Relaxed structures: I41/amd TiO2(112) on P-4m2 Ga2AsP(001) [zincblende (100)]

1 cell of TiO2(112) on 2 of Ga2AsP(001), with [11-1] along [110]; the film is strained by +3.4% and +1.3% in the plane and −2.7% along its normal. The learned potential PET-MAD placed the film on the substrate, for up to three pairs of terminations. DFT then relaxed up to 6 Å on each side of the interface, with the rest of the substrate held and the rest of the film rigid, and the same atoms of each slab alone.

The interface (8 As, 16 Ga, 32 O, 8 P and 16 Ti atoms), relaxed in r2SCAN+rVV10:
80
Lattice="3.9122 3.9122 0 -3.9122 3.9122 0 0 0 51.84" pbc="T T F"
Ga -1.956 3.915 6.522
As 0.32 3.918 6.635
As 3.59 3.916 6.641
Ga -0.001 1.961 8.163
Ga 0.001 5.872 8.166
P -1.954 1.963 9.54
P -1.957 5.862 9.54
Ga -1.956 3.912 10.871
Ga 1.956 3.912 10.871
As 0 0 12.31
As 0 3.912 12.31
Ga 0 1.956 13.749
Ga 0 5.868 13.749
P -1.956 1.956 15.091
P 1.956 1.956 15.091
Ga -1.956 3.912 16.432
Ga 1.956 3.912 16.432
As 0 0 17.871
As 0 3.912 17.871
Ga 0 1.956 19.31
Ga 0 5.868 19.31
P -1.956 1.956 20.652
P 1.956 1.956 20.652
Ga -1.913 3.91 21.99
Ga 1.926 3.915 21.993
As 0.01 7.81 23.361
As 0.007 3.927 23.483
Ga 0.012 1.874 24.837
Ga -0.031 5.96 24.901
P -1.893 2.039 26.183
P -1.986 5.743 26.243
Ga 1.37 3.903 26.913
O -0.212 4.047 27.889
O 0.254 7.212 27.862
Ti -1.858 3.123 28.546
Ti -0.6 5.855 28.667
O -2.046 4.689 29.502
O 1.002 5.66 29.559
O -0.566 2.139 29.809
O 2.289 3.18 29.803
Ti 1.063 1.998 30.787
Ti 2.181 4.834 30.846
O -0.087 0.649 31.737
O 0.838 3.651 31.739
O -1.605 5.122 32.147
O 1.399 6.042 32.163
Ti -2.79 3.835 33.075
Ti 0.096 4.866 33.08
O -1.095 3.574 34.007
O -0.149 6.551 34.018
O 0.356 1.131 34.404
O 1.301 4.104 34.412
Ti 0.106 2.82 35.344
Ti 2.992 3.85 35.349
O -1.165 1.623 36.287
O 1.802 2.559 36.276
O -0.66 4.027 36.673
O 0.285 7.001 36.681
Ti -1.936 2.835 37.618
Ti -0.909 5.716 37.613
O 0.786 5.455 38.545
O -2.181 4.52 38.556
O -0.73 2.073 38.95
O 2.237 3.011 38.942
Ti 0.961 1.819 39.887
Ti 1.987 4.7 39.882
O -0.203 0.527 40.801
O 0.704 3.535 40.808
O -1.718 5.003 41.203
O 1.262 5.932 41.201
Ti -2.854 3.645 42.133
Ti -0.095 4.798 42.137
O -1.185 3.499 43.133
O -0.241 6.469 43.132
O 0.362 1.032 43.378
O 1.201 4.105 43.386
Ti 0.116 2.505 44.337
Ti 2.679 3.854 44.339
O -1.076 1.543 45.316
O 1.719 2.657 45.312

The strained slab of I41/amd TiO2(112) alone (32 O and 16 Ti atoms), relaxed in r2SCAN+rVV10:
48
Lattice="3.9122 3.9122 0 -3.9122 3.9122 0 0 0 30.72" pbc="T T F"
O -0.72 4.168 6.515
O 0.431 6.932 6.519
Ti -1.881 3.173 7.487
Ti -0.561 5.764 7.487
O -2.138 4.621 8.479
O 0.893 5.501 8.471
O -0.602 2.157 8.683
O 2.337 3.128 8.683
Ti 1.075 2.023 9.7
Ti 2.202 4.807 9.699
O -0.083 0.675 10.634
O 0.859 3.649 10.636
O -1.592 5.149 11.039
O 1.411 6.054 11.03
Ti -2.763 3.854 11.957
Ti 0.123 4.885 11.962
O -1.068 3.593 12.889
O -0.122 6.57 12.9
O 0.383 1.149 13.286
O 1.328 4.123 13.293
Ti 0.134 2.838 14.226
Ti 3.019 3.869 14.231
O -1.138 1.642 15.169
O 1.829 2.577 15.158
O -0.632 4.045 15.555
O 0.312 7.02 15.562
Ti -1.909 2.853 16.499
Ti -0.882 5.735 16.494
O -2.154 4.538 17.438
O 0.813 5.474 17.426
O -0.703 2.092 17.831
O 2.264 3.03 17.823
Ti 0.988 1.837 18.768
Ti 2.014 4.719 18.763
O -0.176 0.546 19.682
O 0.732 3.553 19.689
O -1.691 5.022 20.084
O 1.289 5.951 20.082
Ti -2.827 3.663 21.015
Ti -0.068 4.817 21.018
O -1.158 3.518 22.015
O -0.213 6.488 22.014
O 0.389 1.05 22.259
O 1.228 4.123 22.267
Ti 0.143 2.524 23.218
Ti 2.706 3.873 23.22
O -1.049 1.561 24.198
O 1.746 2.676 24.194

The interface (8 As, 16 Ga, 32 O, 8 P and 16 Ti atoms), relaxed in r2SCAN+rVV10:
80
Lattice="3.9122 3.9122 0 -3.9122 3.9122 0 0 0 53.76" pbc="T T F"
Ga -0.003 5.868 7.413
P -1.734 1.958 7.527
P 1.727 1.96 7.529
Ga -1.958 3.914 8.955
Ga 1.952 3.914 8.958
As -0.003 0.003 10.418
As -0.002 3.91 10.42
Ga 0 1.956 11.843
Ga 0 5.868 11.843
P -1.956 1.956 13.184
P 1.956 1.956 13.184
Ga -1.956 3.912 14.526
Ga 1.956 3.912 14.526
As 0 0 15.965
As 0 3.912 15.965
Ga 0 1.956 17.404
Ga 0 5.868 17.404
P -1.956 1.956 18.746
P 1.956 1.956 18.746
Ga -1.956 3.912 20.087
Ga 1.956 3.912 20.087
As 0 0 21.526
As 0 3.912 21.526
Ga -0.018 1.959 22.959
Ga 0.039 5.866 22.965
P -1.948 5.854 24.25
P -1.938 1.986 24.344
Ga 1.978 3.858 25.59
Ga -1.993 3.999 25.706
As 0.085 4.049 27.068
As -0.044 7.573 27.138
Ga -0.594 1.919 27.828
O -1.655 5.234 28.869
O 1.793 6.009 28.903
Ti 0.155 5.091 29.561
Ti -2.481 3.895 29.703
O -0.049 6.648 30.508
O -0.89 3.708 30.588
O 0.414 1.222 30.849
O 1.45 4.109 30.834
Ti 3.085 3.969 31.813
Ti 0.298 2.885 31.872
O -1.057 1.704 32.764
O 1.937 2.619 32.766
O -0.489 4.095 33.188
O 0.419 7.085 33.165
Ti -1.792 2.921 34.105
Ti -0.766 5.802 34.1
O -2.037 4.606 35.043
O 0.93 5.541 35.032
O -0.587 2.159 35.436
O 2.381 3.097 35.429
Ti 1.104 1.905 36.373
Ti 2.131 4.787 36.368
O -0.086 0.613 37.3
O 0.859 3.59 37.311
O -1.602 5.056 37.705
O 1.365 5.994 37.697
Ti -2.797 3.771 38.637
Ti 0.089 4.801 38.642
O -1.102 3.51 39.569
O -0.157 6.487 39.58
O 0.349 1.066 39.966
O 1.294 4.04 39.974
Ti 0.1 2.755 40.906
Ti 2.985 3.786 40.911
O -1.183 1.59 41.832
O 1.822 2.494 41.825
O -0.626 3.987 42.225
O 0.306 6.97 42.227
Ti -1.983 2.853 43.161
Ti -0.83 5.611 43.157
O -2.128 4.524 44.157
O 0.84 5.466 44.158
O -0.687 2.159 44.41
O 2.386 2.998 44.402
Ti 0.791 1.909 45.363
Ti 2.14 4.472 45.361
O -0.169 0.712 46.336
O 0.949 3.51 46.34
